Relaxed surfaces of NaInS2 (R-3m)

Miller indices refer to the conventional cell with roughly a = 3.8 Å, c = 19.5 Å. A slab's termination, or an adsorbate's site, needn't be the most stable one. Unless it was free, the lattice is the bulk crystal's, which may come from another functional.

A (10-14) slab (6 In, 6 Na and 12 S atoms), relaxed in r2SCAN+rVV10:
24
Lattice="3.7606 0 0 0 7.7917 0 0 0 28.5263" pbc="T T F"
S 0 4.455 7.138
Na 1.88 2.324 7.266
S 0 0.162 7.437
In 1.88 6.109 7.578
In 0 0.28 10.093
Na 0 4.139 10.054
S 1.88 6.227 10.13
S 1.88 2.077 10.189
S 0 0.281 12.762
In 1.88 2.091 12.876
Na 1.88 5.976 12.929
S 0 3.896 12.979
S 1.88 2.081 15.547
Na 0 0 15.598
In 0 3.886 15.65
S 1.88 5.695 15.764
S 0 3.9 18.337
In 1.88 5.697 18.433
S 0 7.541 18.396
Na 1.88 1.838 18.473
In 0 7.659 20.948
S 1.88 5.815 21.089
Na 0 3.653 21.261
S 1.88 1.522 21.388

A (10-17) slab (14 In, 14 Na and 28 S atoms), relaxed in r2SCAN+rVV10:
56
Lattice="7.5212 0 0 -1.8803 9.9801 0 0 0 29.5983" pbc="T T F"
Na 5.642 9.674 7.33
S 0.009 7.863 7.921
S 3.752 7.868 7.922
S 0 4.427 8.575
S 3.762 4.445 8.588
In 1.879 6.151 8.564
In 5.643 6.173 8.573
Na 1.908 2.559 9.433
Na 5.614 2.558 9.432
S 0 0.536 9.982
S 3.761 0.523 10.05
In 0.013 8.735 10.414
In 3.749 8.733 10.412
S 1.879 6.962 10.987
S 5.643 6.984 10.996
Na -0.003 4.954 11.516
Na 3.765 4.962 11.533
S 1.875 3.002 12.23
S 5.646 3.001 12.229
In 0 1.23 12.632
In 3.761 1.213 12.595
S -0.013 9.434 12.99
S 3.774 9.434 12.991
Na 1.88 7.457 13.766
Na 5.642 7.452 13.772
S 0.001 5.461 14.41
S 3.759 5.466 14.427
In 1.883 3.688 14.799
In 5.638 3.69 14.799
S -0.001 1.918 15.188
S 3.762 1.912 15.171
Na -0.001 9.907 15.826
Na 3.761 9.901 15.833
S 1.867 7.925 16.607
S 5.654 7.924 16.608
In 0 6.148 16.967
In 3.761 6.165 17.003
S 1.875 4.377 17.369
S 5.646 4.377 17.368
Na 0.003 2.425 18.083
Na 3.756 2.417 18.065
S 1.878 0.395 18.602
S 5.642 0.417 18.611
In 1.892 8.626 19.186
In 5.628 8.624 19.184
S 3.76 6.856 19.549
S 0 6.843 19.617
Na 1.907 4.821 20.167
Na 5.613 4.819 20.165
In 1.878 1.206 21.025
In 5.642 1.227 21.034
S 3.759 2.933 21.01
S 0 2.952 21.024
S 1.889 9.49 21.677
S 5.632 9.496 21.677
Na -0.001 7.685 22.269

A (21-34) slab (9 In, 9 Na and 18 S atoms), relaxed in r2SCAN+rVV10:
36
Lattice="6.8241 0 0 2.0723 9.7314 0 0 0 24.4471" pbc="T T F"
S 2.631 6.638 7.137
S 4.334 2.166 7.249
Na 7.871 9.268 7.23
In 3.582 4.439 7.708
S 1.278 0.363 8.442
Na 6.766 2.868 8.496
S 5.582 5.468 8.771
In 4.246 7.761 8.752
In 3.346 1.438 9.574
S 6.469 8.793 9.65
Na 7.934 6.364 9.712
S 2.304 3.833 9.809
Na 6.814 0.026 10.883
S 5.447 2.467 11.001
In 4.508 4.862 11.117
S 3.363 7.227 11.096
S 2.373 0.885 12.099
Na 1.036 3.412 12.224
In 5.484 8.278 12.224
S 6.524 5.94 12.348
In 4.388 1.963 13.33
S 3.449 4.358 13.446
S 7.606 9.329 13.351
Na 2.082 6.799 13.564
S 6.592 2.991 14.638
Na 0.962 0.461 14.735
S 4.5 7.763 14.797
In 5.55 5.387 14.873
S 3.315 1.357 15.676
In 6.723 8.796 15.695
Na 2.13 3.956 15.951
S 7.619 6.462 16.005
In 5.314 2.386 16.739
S 4.562 4.659 17.198
Na 3.097 7.288 17.217
S 6.265 0.187 17.31

A (0001) slab (4 In, 4 Na and 8 S atoms), relaxed in r2SCAN+rVV10:
16
Lattice="3.7606 0 0 0 6.5135 0 0 0 27.7591" pbc="T T F"
Na 0 0.011 7.656
S 0 2.21 9.08
S 1.88 5.394 9.069
In 1.88 1.11 10.518
In 0 4.323 10.588
S 0 6.511 12.011
S 1.88 3.259 12.054
Na 0 2.151 13.89
Na 1.88 5.448 13.869
S 1.88 1.088 15.748
S 0 4.34 15.705
In 1.88 3.276 17.172
In 0 6.489 17.241
S 0 2.205 18.691
S 1.88 5.389 18.68
Na 1.88 1.074 20.103

A (10-14) slab (8 In, 8 Na and 16 S atoms), relaxed in r2SCAN+rVV10 with the first 8 atoms held:
32
Lattice="3.7606 0 0 0 7.7917 0 0 0 33.9345" pbc="T T F"
S 1.88 2.086 15.522
Na 0 0 15.615
In 0 3.896 15.615
S 1.88 5.705 15.708
S 0 3.901 18.226
Na 1.88 1.815 18.319
In 1.88 5.711 18.319
S 0 7.52 18.412
S 0 4.477 7.106
Na 1.88 2.344 7.243
S 0 0.183 7.415
In 1.88 6.129 7.554
Na 0 4.155 10.025
In 0 0.297 10.072
S 1.88 6.244 10.104
S 1.88 2.093 10.167
S 0 0.288 12.741
In 1.88 2.092 12.855
Na 1.88 5.984 12.892
S 0 3.901 12.953
Na 0 3.622 21.043
S 1.88 5.706 20.982
In 0 7.514 21.08
S 1.88 1.527 21.194
S 0 3.363 23.831
S 0 7.513 23.768
In 1.88 1.518 23.862
Na 1.88 5.451 23.909
In 0 3.478 26.381
S 1.88 1.632 26.52
Na 0 7.262 26.692
S 1.88 5.13 26.828
